Relaxed structures: amorphous Sn53Al36Zn11 oxide

A learned potential made each cell by melting and quenching, and DFT then relaxed it at 0 K.

A cell of the glass, with its volume free (Al14O65Sn20Zn4), relaxed in r2SCAN+rVV10:
103
Lattice="10.7202 0 0 0 10.7202 0 0 0 10.7202" pbc="T T T"
Al 4.543 0.936 0.036
Sn 10.108 2.367 0.148
O 1.034 3.351 0.142
Sn 1.669 10.507 0.136
O 8.329 1.501 0.33
O 0.933 6.481 0.298
Zn 6.786 6.604 0.297
Zn 5.186 9.066 0.251
Sn 2.626 7.41 0.897
O 6.004 0.42 0.974
O 0.112 0.685 0.957
Sn 7.905 10.242 0.973
O 3.327 0.321 1.239
O 3.289 4.067 1.223
Sn 9.881 6.97 1.174
O 6.808 8.513 1.298
O 1.494 9.033 1.546
O 9.56 9.023 1.462
Sn 1.259 4.659 1.565
O 10.035 5.043 1.818
O 4.162 8.348 1.84
O 6.9 3.2 1.88
O 6.898 6.234 2.359
O 2.259 6.183 2.555
Zn 6.412 1.449 2.735
O 7.926 0.222 2.829
Sn 3.669 3.177 2.925
O 10.444 7.343 3.135
Sn 5.916 7.842 3.127
Sn 0.226 9.388 3.059
Sn 3.552 10.319 3.14
O 1.717 3.128 3.251
O 4.504 1.495 3.366
Sn 7.162 4.496 3.377
O 1.523 0.337 3.535
O 5.489 9.774 3.497
O 5.01 4.38 3.66
O 2.034 8.719 4.107
O 9.83 1.619 4.179
O 9.141 4.712 4.152
Al 2.36 6.964 4.152
Al 8.555 0.394 4.421
O 7.406 2.759 4.449
Al 10.103 6.168 4.412
O 4.139 6.958 4.381
Al 0.881 1.842 4.457
O 9.629 9.685 4.561
Al 9.277 3.138 4.925
O 6.843 5.632 5.015
O 6.667 8.22 5.036
O 1.077 6.051 5.087
O 3.84 10.242 5.194
O 0.325 3.314 5.446
Sn 4.903 5.409 5.441
Al 5.718 9.775 5.36
O 7.018 0.419 5.458
O 9.126 7.011 5.593
Al 2.163 9.982 5.702
O 1.348 0.881 5.975
O 3.216 4.466 6.01
Al 7.324 6.836 6.258
Sn 9.648 8.747 6.434
O 0.943 8.847 6.371
Sn 6.687 2.168 6.513
O 8.675 2.762 6.535
O 5.502 3.738 6.469
Sn 1.315 4.595 6.6
O 5.541 6.572 6.975
O 5.546 9.659 7.119
O 9.226 10.543 7.093
O 4.695 1.604 7.36
Al 3.979 3.296 7.377
O 7.951 8.019 7.538
O 2.717 10.118 7.543
O 2.196 2.982 7.639
O 2.684 6.881 7.739
O 8.053 5.562 7.776
Al 4.376 10.668 7.898
Sn 1.424 1.202 7.998
O 10.654 4.849 7.953
Sn 8.944 3.812 8.18
O 10.376 7.726 8.248
Sn 1.54 8.414 8.275
O 7.228 2.576 8.545
Sn 4.445 6.508 8.633
Al 8.897 6.867 8.62
Zn 6.739 9.171 8.555
O 4.123 4.478 8.712
Al 9.47 0.072 8.777
O 10.217 1.782 8.827
O 0.479 10.192 9.042
O 5.751 7.721 9.577
O 4.877 10.417 9.551
O 2.597 1.11 9.651
O 8.197 9.97 9.676
O 2.547 8.74 10.009
O 8.875 3.895 10.199
O 8.64 6.838 10.356
O 4.95 2.61 10.532
Al 4.344 4.358 10.506
O 6.077 4.884 10.519
O 3.744 6.15 10.542
Sn 6.974 3.05 10.571

A cell of the glass, with its volume free (Al14O65Sn20Zn4), relaxed in r2SCAN+rVV10:
103
Lattice="10.7224 0 0 0 10.7224 0 0 0 10.7224" pbc="T T T"
O 10.328 0.317 0.125
O 5.753 6.27 0.068
Al 7.334 7.522 0.208
Sn 6.066 0.272 0.415
O 0.965 4.866 0.442
O 8.733 8.725 0.587
O 7.818 4.614 0.697
O 3.13 7.534 0.69
O 1.523 2.356 0.844
O 6.093 8.836 1.025
O 2.303 10.311 0.961
O 0.725 7.51 1.191
O 4.531 1.176 1.547
Sn 3.334 2.979 1.469
Zn 8.781 2.239 1.569
Sn 0.716 0.634 1.675
O 7.504 0.783 1.815
O 5.254 3.797 1.807
O 7.624 6.995 1.917
Sn 9.716 8.118 2.243
Sn 2.233 8.651 2.185
Al 8.198 5.296 2.279
Sn 1.026 5.635 2.31
O 9.793 5.998 2.301
O 2.942 4.851 2.358
O 0.426 9.612 2.715
O 10.23 1.652 2.895
O 8.713 3.687 3.04
Sn 4.775 5.339 3.03
Sn 6.431 8.192 3.038
O 4.676 7.276 3.186
O 8.254 9.287 3.225
O 2.987 2.298 3.432
O 6.782 5.217 3.367
Al 7.482 0.211 3.525
Sn 4.514 0.835 3.516
O 1.741 7.146 3.572
O 5.897 10.039 3.649
O 0.754 4.203 3.727
O 3.201 9.905 3.664
O 6.401 1.677 4.029
Al 10.111 2.97 4.126
O 9.979 7.666 4.244
Sn 7.036 3.504 4.361
O 4.829 4.041 4.61
O 7.298 7.426 4.738
Sn 2.266 3.577 5.01
O 8.354 0.054 5.174
Al 0.79 7.553 5.155
O 8.668 2.695 5.27
Sn 8.725 8.784 5.389
O 4.178 1.022 5.481
O 0.431 2.738 5.605
Sn 3.072 9.971 5.726
O 1.4 0.236 5.759
O 6.883 4.616 6.011
O 2.396 8.132 5.952
O 3.285 5.201 6.059
Al 7.216 6.335 6.114
O 0.849 6.088 6.191
Al 8.416 1.349 6.328
Al 5.056 4.797 6.311
O 10.544 8.74 6.35
O 2.608 2.618 6.743
O 5.574 6.589 6.748
O 7.363 8.719 6.978
O 4.746 9.834 6.975
O 8.648 6.582 7.104
Sn 0.882 1.482 7.233
Sn 5.007 1.283 7.275
O 6.978 1.482 7.367
Sn 2.545 6.648 7.352
O 4.927 3.462 7.525
Zn 10.3 5.608 7.459
Al 5.591 8.294 7.539
O 9.524 1.442 7.707
Al 0.36 9.024 8.021
O 4.018 7.727 8.402
Al 8.209 7.832 8.37
O 1.326 10.467 8.393
Sn 3.131 3.398 8.558
O 1.158 7.564 8.597
O 3.738 1.403 8.765
O 2.51 5.282 8.784
O 9.487 9.047 8.765
O 1.253 2.621 8.923
O 7.384 4.053 8.977
O 10.187 4.64 9.044
Sn 8.02 2.074 9.152
O 6.537 8.182 9.186
O 7.702 0.154 9.806
O 8.423 6.669 9.769
Zn 2.753 10.688 9.769
Al 8.665 4.946 9.852
O 4.625 10.029 10.034
Al 0.367 3.46 10.215
Zn 1.497 6.563 10.243
Al 9.17 9.986 10.222
O 6.315 2.172 10.328
Sn 4.677 7.999 10.307
O 3.958 3.707 10.376
O 9.414 2.79 10.527
Sn 5.955 4.199 10.615

A cell of the glass, with its volume free (Al12O62Sn20Zn4), relaxed in r2SCAN+rVV10:
98
Lattice="10.4678 0 0 0 10.4678 0 0 0 10.4678" pbc="T T T"
O 2.376 5.203 0.315
O 5.479 5.601 0.379
O 1.124 7.489 0.394
O 9.751 4.883 0.608
O 8.762 9.468 0.562
O 7.375 3.955 0.685
Al 5.626 3.884 0.795
O 4.042 7.822 0.933
Sn 0.419 9.353 0.878
O 3.06 2.235 1.291
O 6.815 1.265 1.403
Zn 3.792 9.699 1.395
Sn 0.862 5.822 1.574
Al 8.59 1.335 1.655
Sn 1.071 2.34 1.744
O 7.638 6.796 1.666
O 10.321 0.824 1.806
Sn 5.651 7.12 1.805
O 1.996 9.827 2.019
O 6.374 8.978 2.052
Sn 8.284 4.88 2.266
O 9.991 8.225 2.281
Al 8.223 8.646 2.263
O 5.288 3.647 2.502
O 1.287 4.076 2.625
O 8.782 2.813 2.832
O 4.47 0.549 2.93
O 8.279 0.009 3.014
Sn 3.753 2.392 3.211
O 9.841 5.64 3.154
O 1.639 6.679 3.267
Sn 6.334 0.09 3.386
O 1.867 1.646 3.596
O 4.98 6.539 3.581
O 7.115 4.977 3.929
Al 5.298 4.822 3.979
Sn 1.951 10.123 3.994
O 3.56 4.199 4.07
Sn 10.172 7.381 4.105
O 8.24 7.983 4.059
O 3.314 8.783 4.087
Al 8.356 2.464 4.513
O 6.654 1.863 4.579
Sn 1.904 5.172 4.597
O 0.185 9.297 4.637
O 6.064 9.242 4.92
Sn 4.472 7.838 5.327
O 3.897 1.974 5.351
O 8.756 3.856 5.617
O 0.565 6.358 5.632
Al 7.426 8.213 5.606
O 3.327 6.168 5.729
O 9.104 1.331 5.765
Al 5.505 2.436 5.837
O 1.15 3.649 5.827
O 5.638 4.209 5.779
O 1.691 0.302 6.003
O 6.183 6.987 6.136
Sn 7.368 5.282 6.172
O 8.664 6.844 6.359
Sn 10.184 10.157 6.424
Sn 2.322 2.157 6.656
O 8.112 9.436 6.755
Al 9.966 3.323 6.864
O 4.012 8.989 6.91
O 5.888 1.65 7.284
O 0.836 8.73 7.329
Zn 3.477 5.261 7.373
Sn 7.69 1.009 7.455
Sn 10.46 6.771 7.546
O 0.49 2.047 7.676
Al 2.476 9.533 7.667
O 8.457 2.801 7.929
O 2.965 0.813 8.077
O 3.038 3.454 8.123
O 10.082 4.684 8.132
O 1.767 6.162 8.296
O 9.398 0.173 8.357
O 7.199 5.169 8.397
O 4.395 6.328 8.634
Zn 4.892 9.097 8.756
O 6.89 0.115 9.138
O 9.376 7.426 9.053
Zn 1.435 4.381 9.187
Al 6.019 6.225 9.217
O 2.978 8.805 9.193
Sn 8.195 8.958 9.191
Al 0.002 1.375 9.327
O 6.437 7.952 9.297
Sn 8.63 4.014 9.556
Sn 3.271 1.881 9.742
O 1.01 0.044 9.876
Sn 2.88 6.982 9.903
O 1.248 2.605 10.095
O 5.195 2.668 10.058
O 4.463 0.217 10.302
Al 6.009 1.05 10.377
O 9.152 2.112 10.382

A cell of the glass, with its volume free (Al14O63Sn19Zn4), relaxed in r2SCAN+rVV10:
100
Lattice="10.628 0 0 0 10.628 0 0 0 10.628" pbc="T T T"
Sn 1.443 10.373 0.027
O 8.128 4.119 0.128
Sn 9.721 2.892 0.355
O 5.401 8.479 0.355
O 3.24 0.571 0.58
Al 3.385 2.347 0.623
O 2.587 5.576 0.778
O 8.009 9.212 0.753
O 0.538 1.372 0.948
O 10.48 6.91 0.939
O 8.37 1.547 1.185
Sn 6.441 4.154 1.205
Sn 1.756 7.309 1.322
O 5.019 2.694 1.369
O 5.885 0.158 1.551
Al 6.459 9.16 1.582
O 5.644 5.963 1.697
O 2.428 2.992 1.903
O 1.506 9.319 1.922
O 9.831 3.332 2.462
O 3.554 7.801 2.537
Sn 0.887 2.035 2.83
Zn 2.686 4.677 2.791
Al 8.498 2.025 2.908
O 7.191 3.498 2.942
Sn 5.407 1.406 3.005
O 6.732 8.211 3.036
O 1.244 6.249 3.133
Sn 2.919 9.572 3.327
O 8.722 5.829 3.453
Sn 5.087 6.888 3.522
O 9.866 1.097 3.622
O 2.012 0.734 3.864
O 7.22 1.157 3.865
Sn 10.385 4.809 3.914
O 4.625 10.374 3.852
O 4.057 5.201 4.045
O 10.096 8.332 3.955
O 1.279 3.561 4.142
O 4.214 2.392 4.326
Sn 8.237 7.627 4.33
Al 7.378 4.571 4.442
Al 0.853 7.357 4.473
Zn 10.102 10.155 4.647
O 6.645 6.212 4.715
O 2.042 8.569 4.855
Al 2.966 1.463 5.184
O 8.935 4.006 5.157
O 4.854 8.011 5.229
O 8.133 9.561 5.435
Al 7.549 0.596 5.496
O 6.306 3.704 5.539
O 0.408 6.01 5.548
Sn 4.362 3.999 5.759
O 3.237 10.61 6.061
O 8.769 7.291 6.262
O 0.531 10.337 6.267
O 6.05 0.702 6.44
O 8.741 1.468 6.375
O 2.852 2.596 6.521
Zn 5.897 6.806 6.547
Al 1.998 9.346 6.522
Sn 4.959 9.591 6.454
O 4.068 5.646 6.934
Sn 9.037 3.351 7.032
O 0.246 2.705 7.313
Al 8.23 8.71 7.28
Sn 10.389 6.489 7.433
O 1.179 7.947 7.351
O 6.439 8.606 7.4
O 3.472 8.831 7.589
Sn 10.371 0.807 7.722
O 4.763 3.376 7.871
O 6.586 5.662 7.874
Sn 6.03 1.849 8.163
O 9.237 5.024 8.159
O 8.768 10.182 8.155
Al 2.899 2.005 8.266
O 7.497 3.193 8.307
Al 5.008 5.075 8.418
O 4.284 0.922 8.648
Sn 2.741 7.302 8.573
O 9.258 7.727 8.563
O 1.587 0.674 8.739
O 1.502 5.736 8.681
Al 7.616 5.015 9.177
O 9.498 1.689 9.385
O 4.363 6.504 9.373
O 6.619 0.599 9.599
O 2.807 3.139 9.736
O 5.813 4.714 10.031
Al 1.819 4.639 10.081
Sn 8.461 0.186 10.212
O 2.194 8.404 10.212
O 7.486 6.616 10.274
O 10.224 9.672 10.329
Zn 4.903 10.398 10.325
O 0.255 4.282 10.533
Sn 9.147 7.783 10.528
Al 5.675 6.762 10.611

A cell of the glass, with its volume free (Al14O65Sn20Zn4), relaxed in r2SCAN+rVV10:
103
Lattice="10.7906 0 0 0 10.7906 0 0 0 10.7906" pbc="T T T"
O 4.679 10.676 0.023
Sn 2.232 6.212 0.175
O 5.647 5.799 0.301
Sn 9.82 4.121 0.488
Sn 4.613 4.001 0.585
O 2.693 8.246 0.585
O 0.672 2.867 0.67
O 9.04 7.881 0.692
O 10.156 0.051 0.752
Al 6.056 10.158 0.926
O 7.61 0.228 0.991
O 3.285 2.418 1.041
O 3.168 5.154 1.685
Zn 5.676 7.106 1.653
O 1.139 6.76 1.91
O 9.445 5.449 2.01
Al 1.752 2.656 2.134
O 9.098 2.964 2.068
O 5.526 8.931 2.057
O 5.728 3.354 2.224
Sn 10.032 7.364 2.343
Al 2.248 8.579 2.319
Al 10.64 10.681 2.418
Sn 7.804 1.464 2.502
O 1.068 1.078 2.748
O 0.488 9.05 2.656
O 5.835 0.747 2.811
O 3.102 10.072 2.853
O 0.856 3.96 3.062
O 6.078 6.108 3.181
O 9.129 0.082 3.369
Sn 1.98 5.598 3.383
Al 4.824 2.159 3.532
O 3.015 2.416 3.486
O 3.034 7.423 3.492
Sn 9.601 4.293 3.71
Al 6.382 4.396 3.686
Al 2.468 0.677 3.845
O 8.74 7.861 3.756
Sn 4.959 9.836 3.824
O 7.681 2.673 4.09
O 10.72 6.118 4.24
O 7.899 5.154 4.415
Al 7.104 6.859 4.544
O 6.533 8.731 4.463
O 4.194 0.733 4.707
O 5.296 3.419 4.693
Sn 8.286 9.607 4.814
O 3.042 5.239 4.983
O 1.677 0.001 5.266
Sn 3.845 7.152 5.396
O 9.919 3.448 5.489
O 3.991 9.138 5.525
O 7.461 0.361 5.634
Zn 3.625 3.442 5.643
O 5.716 6.459 5.657
Sn 10.199 7.246 5.848
O 10.03 9.265 5.799
Sn 8.43 2.064 5.888
O 1.452 7.502 5.979
O 8.184 7.328 6.106
Al 0.347 10.513 6.395
O 10.133 1.137 6.517
Sn 3.293 0.022 6.685
O 2.585 2.061 6.663
Zn 0.58 2.686 6.669
O 1.642 4.369 7.227
Zn 5.321 5.384 7.255
O 3.717 6.557 7.299
O 5.027 0.783 7.407
O 6.338 8.979 7.446
O 4.616 3.632 7.499
Sn 1.776 6.277 7.498
O 7.562 2.619 7.591
O 10.487 6.402 7.691
Al 7.323 7.617 7.674
O 1.412 10.187 7.741
Al 5.573 2.327 8.408
O 6.697 6.124 8.359
Sn 2.745 3.236 8.458
O 3.688 9.573 8.489
O 0.922 2.386 8.711
O 8.593 8.149 8.791
Sn 5.614 10.142 8.812
Al 8.171 1.715 9.015
O 9.312 0.325 9.083
O 2.002 7.191 9.216
O 6.593 1.085 9.333
O 3.98 2.016 9.39
Sn 1.978 9.229 9.523
Sn 9.874 6.899 9.62
O 6.038 3.628 9.835
O 3.172 4.672 9.924
Al 6.81 5.25 9.853
O 0.043 8.731 9.903
O 9.215 2.639 10.071
Sn 0.112 1.347 10.167
O 8.556 5.342 10.166
O 6.77 9.239 10.322
O 0.346 5.516 10.431
Sn 8.829 9.62 10.377
O 1.888 0.265 10.468
Al 3.444 1.058 10.741

A cell of the glass, with its volume free (Al12O61Sn19Zn5), relaxed in r2SCAN+rVV10:
97
Lattice="10.6645 0 0 0 10.6645 0 0 0 10.6645" pbc="T T T"
O 5.045 2.624 0.068
O 3.72 5.171 0.08
O 9.706 8.369 0.106
Sn 6.143 0.894 0.282
Sn 3.124 9.146 0.404
O 8.55 5.924 0.559
O 9.238 0.096 0.675
O 4.35 0.032 0.987
Sn 2.196 6.188 1.048
Sn 9.657 2.051 1.086
Sn 6.711 6.248 1.237
O 1.316 9.674 1.231
O 2.719 2.513 1.316
O 7.53 1.94 1.41
Sn 8.26 9.227 1.531
Sn 4.305 3.814 1.627
Al 9.981 5.507 1.611
O 3.487 7.685 1.709
O 9.801 3.786 2.06
O 5.962 4.788 2.181
O 0.635 6.57 2.231
O 7.058 7.843 2.237
Zn 3.665 1.099 2.411
O 2.887 4.949 2.586
O 0.051 1.031 2.783
Al 0.542 9.966 2.794
O 7.083 10.378 2.834
O 5.115 2.35 2.908
O 9.767 8.902 2.941
O 9.144 5.845 3.256
Sn 6.948 1.74 3.393
Zn 3.303 8.141 3.576
O 2.611 1.438 3.935
Al 9.4 4.166 3.876
O 1.85 9.522 3.887
O 4.422 9.812 3.962
Al 0.939 1.882 4.07
O 8.481 2.626 4.166
Sn 10.146 7.349 4.285
Al 6.158 9.723 4.274
O 0.368 3.489 4.359
Zn 2.249 5.186 4.524
Al 3.039 10.593 4.693
O 3.589 6.782 4.837
O 6.342 0.699 5.029
O 6.451 8.202 5.041
O 0.688 6.129 5.326
O 10.599 8.964 5.539
O 0.382 1.233 5.683
O 9.114 4.524 5.672
O 5.692 4.832 5.686
Sn 5.372 6.734 5.656
O 2.909 3.905 5.911
O 8.954 7.016 6
Sn 9.904 2.768 6.144
Al 4.612 3.643 6.308
O 2.923 0.321 6.367
O 8.179 10.189 6.455
Zn 1.042 10.179 6.588
Al 10.07 5.687 6.678
Sn 6.943 0.899 7.022
O 5.548 2.325 6.977
Sn 9.279 8.724 7.026
O 0.458 4.175 7.328
O 8.451 2.262 7.358
O 2.393 8.729 7.44
Al 2.296 4.207 7.598
O 5.678 9.955 7.591
O 5.377 7.035 7.677
O 0.102 7.1 8.016
Sn 3.664 10.175 8.013
O 4.049 3.87 8.088
O 2.722 5.899 8.129
O 10.453 9.932 8.249
O 9.241 5.154 8.44
Al 1.843 7.383 8.363
O 8.114 7.939 8.555
Al 5.273 2.677 8.824
Zn 7.968 3.579 8.802
O 3.937 1.361 8.866
Sn 4.708 5.605 8.996
Sn 6.241 8.509 8.974
O 6.67 1.465 9.097
O 6.233 4.261 9.077
O 1.702 3.365 9.154
Al 0.019 4.084 9.257
O 4.344 8.91 9.499
Sn 9.47 6.766 9.606
O 2.207 10.416 9.626
O 9.43 3.083 10.01
Sn 2.463 1.821 10.158
O 5.917 6.849 10.191
O 1.982 7.621 10.151
Sn 0.156 10.059 10.2
O 0.567 1.367 10.617
O 0.318 5.397 10.573
O 6.872 9.669 10.612
